Relaxed crystal structures

PbO2 (Pbcn), relaxed in r2SCAN:
{"group": "Pbcn", "cell": {"a": 5.045, "b": 5.949, "c": 5.478}, "sites": [["Pb", "4c", 0, 0.1791, 0.25], ["O", "8d", 0.2324, 0.0957, 0.5722]]}

PoO2 (Pbcn), relaxed in r2SCAN:
{"group": "Pbcn", "cell": {"a": 5.975, "b": 5.721, "c": 5.485}, "sites": [["Po", "4c", 0, 0.1808, 0.25], ["O", "8d", 0.1939, 0.0784, 0.5753]]}

MoO2 (P21/c), relaxed in r2SCAN:
{"group": "P2_1/c", "cell": {"a": 4.874, "b": 4.777, "c": 5.638, "beta": 95.39}, "sites": [["Mo", "4e", 0.2265, -0.0118, 0.1184], ["O", "4e", 0.5976, 0.2154, 0.1326], ["O", "4e", 0.9043, 0.7342, 0.1375]]}
